Relaxed surfaces of FeRu3 (Pm-3m)

Miller indices refer to the conventional cell with roughly a = 3.8 Å. A slab's termination, or an adsorbate's site, needn't be the most stable one. Unless it was free, the lattice is the bulk crystal's, which may come from another functional.

A (111) slab (20 Fe and 60 Ru atoms), relaxed in r2SCAN:
80
Lattice="5.3333 0 0 0 18.2939 0 0 0 23.111" pbc="T T F"
Ru 1.326 0.709 7.273
Ru 4.008 0.709 7.273
Fe 0 2.997 7.303
Ru 2.667 2.999 7.283
Ru 1.35 5.288 7.296
Ru 3.983 5.288 7.296
Ru 0 7.58 7.283
Fe 2.667 7.599 7.295
Ru 1.326 9.856 7.273
Ru 4.008 9.856 7.273
Fe 0 12.144 7.303
Ru 2.667 12.145 7.283
Ru 1.35 14.435 7.296
Ru 3.983 14.435 7.296
Ru 0 16.726 7.283
Fe 2.667 16.746 7.295
Ru 0 1.444 9.346
Ru 0 10.591 9.346
Fe 2.667 1.446 9.395
Ru 1.343 3.75 9.36
Ru 3.991 3.75 9.36
Fe 0 6.038 9.422
Ru 2.667 6.026 9.374
Ru 1.326 8.334 9.358
Ru 4.008 8.334 9.358
Fe 2.667 10.593 9.395
Ru 1.343 12.897 9.36
Ru 3.991 12.897 9.36
Fe 0 15.185 9.422
Ru 2.667 15.173 9.374
Ru 1.326 17.481 9.358
Ru 4.008 17.481 9.358
Fe 0 9.036 11.533
Fe 0 18.183 11.533
Ru 1.333 2.196 11.555
Ru 4 2.196 11.555
Ru 0 4.489 11.558
Fe 2.667 4.502 11.578
Ru 1.333 6.769 11.555
Ru 4 6.769 11.555
Ru 2.667 9.049 11.553
Ru 1.333 11.343 11.555
Ru 4 11.343 11.555
Ru 0 13.636 11.558
Fe 2.667 13.649 11.578
Ru 1.333 15.916 11.555
Ru 4 15.916 11.555
Ru 2.667 18.196 11.553
Fe 0 2.945 13.716
Ru 0 7.512 13.737
Fe 2.667 7.5 13.689
Fe 0 12.092 13.716
Fe 2.667 16.647 13.689
Ru 0 16.659 13.737
Ru 1.324 0.642 13.751
Ru 4.009 0.642 13.751
Ru 2.667 2.947 13.765
Ru 1.341 5.204 13.753
Ru 3.992 5.204 13.753
Ru 1.324 9.789 13.751
Ru 4.009 9.789 13.751
Ru 2.667 12.094 13.765
Ru 1.341 14.351 13.753
Ru 3.992 14.351 13.753
Ru 0 1.393 15.828
Fe 2.667 1.394 15.808
Ru 1.341 3.683 15.838
Ru 3.992 3.683 15.838
Fe 0 5.939 15.816
Ru 2.667 5.959 15.828
Ru 1.316 8.25 15.815
Ru 4.017 8.25 15.815
Ru 0 10.54 15.828
Fe 2.667 10.541 15.808
Ru 1.341 12.83 15.838
Ru 3.992 12.83 15.838
Fe 0 15.086 15.816
Ru 2.667 15.106 15.828
Ru 1.316 17.397 15.815
Ru 4.017 17.397 15.815

A (221) slab (20 Fe and 60 Ru atoms), relaxed in r2SCAN:
80
Lattice="5.3333 0 0 0 15.7903 0 0 0 26.9697" pbc="T T F"
Ru 1.348 4.67 7.321
Ru 3.985 4.67 7.321
Ru 0 2.593 7.938
Fe 2.667 2.571 7.983
Fe 0 10.438 7.999
Ru 2.667 10.448 7.979
Ru 1.341 0.399 8.546
Ru 3.992 0.399 8.546
Ru 1.357 8.312 8.529
Ru 3.976 8.312 8.529
Ru 0 6.131 8.871
Fe 2.667 6.09 9.103
Ru 2.667 14.006 9.132
Fe 0 13.999 9.155
Ru 1.316 3.937 9.718
Ru 4.018 3.937 9.718
Ru 1.33 11.826 9.661
Ru 4.004 11.826 9.661
Ru 0 9.545 10.337
Fe 2.667 9.543 10.35
Fe 0 1.684 10.387
Ru 2.667 1.687 10.355
Ru 1.331 7.349 10.936
Ru 4.003 7.349 10.936
Ru 1.341 15.282 10.943
Ru 3.993 15.282 10.943
Fe 0 5.208 11.629
Ru 0 13.086 11.637
Fe 2.667 13.12 11.623
Ru 2.667 5.165 11.656
Ru 1.334 10.915 12.182
Ru 3.999 10.915 12.182
Ru 1.338 2.989 12.281
Ru 3.995 2.989 12.281
Fe 0 8.668 12.837
Ru 2.667 8.659 12.813
Ru 0 0.78 12.873
Fe 2.667 0.779 12.868
Ru 1.333 6.491 13.485
Ru 4 6.491 13.485
Ru 1.333 14.387 13.485
Ru 4 14.387 13.485
Fe 2.667 4.315 14.132
Fe 0 12.204 14.102
Ru 2.667 12.202 14.098
Ru 0 4.324 14.157
Ru 1.328 9.994 14.689
Ru 4.005 9.994 14.689
Ru 1.333 2.068 14.788
Ru 4.001 2.068 14.788
Ru 0 7.818 15.313
Fe 2.667 7.775 15.341
Fe 0 15.653 15.348
Ru 2.667 15.687 15.334
Ru 1.336 5.634 16.033
Ru 3.997 5.634 16.033
Ru 1.326 13.491 16.028
Ru 4.007 13.491 16.028
Fe 0 3.44 16.621
Ru 2.667 3.438 16.633
Ru 0 11.296 16.616
Fe 2.667 11.299 16.583
Ru 1.337 1.157 17.309
Ru 3.996 1.157 17.309
Ru 1.351 9.046 17.251
Ru 3.983 9.046 17.251
Ru 0 14.768 17.839
Fe 2.667 14.774 17.815
Fe 0 6.893 17.866
Ru 2.667 6.852 18.098
Ru 1.31 4.671 18.441
Ru 4.024 4.671 18.441
Ru 1.326 12.584 18.424
Ru 4.008 12.584 18.424
Ru 0 2.535 18.991
Fe 2.667 2.545 18.971
Fe 0 10.412 18.987
Ru 2.667 10.39 19.033
Ru 1.318 8.312 19.648
Ru 4.015 8.312 19.648

A (110) slab (16 Fe and 48 Ru atoms), relaxed in r2SCAN with the first 32 atoms held:
64
Lattice="5.3333 0 0 0 14.8623 0 0 0 23.7533" pbc="T T F"
Ru 0 0.009 9.877
Fe 2.667 0.022 9.877
Ru 0 3.707 9.877
Fe 2.667 3.694 9.877
Ru 0 7.44 9.877
Fe 2.667 7.453 9.877
Ru 0 11.138 9.877
Fe 2.667 11.125 9.877
Ru 1.333 1.858 11.21
Ru 4 1.858 11.21
Ru 1.333 5.573 11.21
Ru 4 5.573 11.21
Ru 1.333 9.289 11.21
Ru 4 9.289 11.21
Ru 1.333 13.005 11.21
Ru 4 13.005 11.21
Fe 0 0.022 12.543
Ru 2.667 0.009 12.543
Fe 0 3.694 12.543
Ru 2.667 3.707 12.543
Ru 2.667 7.44 12.543
Fe 0 7.453 12.543
Fe 0 11.125 12.543
Ru 2.667 11.138 12.543
Ru 1.333 1.858 13.877
Ru 4 1.858 13.877
Ru 1.333 5.573 13.877
Ru 4 5.573 13.877
Ru 1.333 9.289 13.877
Ru 4 9.289 13.877
Ru 1.333 13.005 13.877
Ru 4 13.005 13.877
Fe 0 0.03 7.366
Fe 0 3.685 7.366
Ru 2.667 3.725 7.358
Ru 2.667 7.422 7.358
Fe 0 7.461 7.366
Fe 0 11.117 7.366
Ru 2.667 11.156 7.358
Ru 2.667 14.853 7.358
Ru 1.335 1.858 8.495
Ru 3.998 1.858 8.495
Ru 1.335 5.573 8.475
Ru 3.999 5.573 8.475
Ru 1.335 9.289 8.495
Ru 3.998 9.289 8.495
Ru 1.335 13.005 8.475
Ru 3.999 13.005 8.475
Fe 2.667 0.005 15.155
Fe 2.667 3.711 15.155
Fe 2.667 7.436 15.155
Fe 2.667 11.142 15.155
Ru 0 0.009 15.403
Ru 0 3.707 15.403
Ru 0 7.44 15.403
Ru 0 11.138 15.403
Ru 1.388 1.858 16.409
Ru 3.946 1.858 16.409
Ru 1.375 5.573 16.409
Ru 3.959 5.573 16.409
Ru 1.388 9.289 16.409
Ru 3.946 9.289 16.409
Ru 1.375 13.005 16.409
Ru 3.959 13.005 16.409
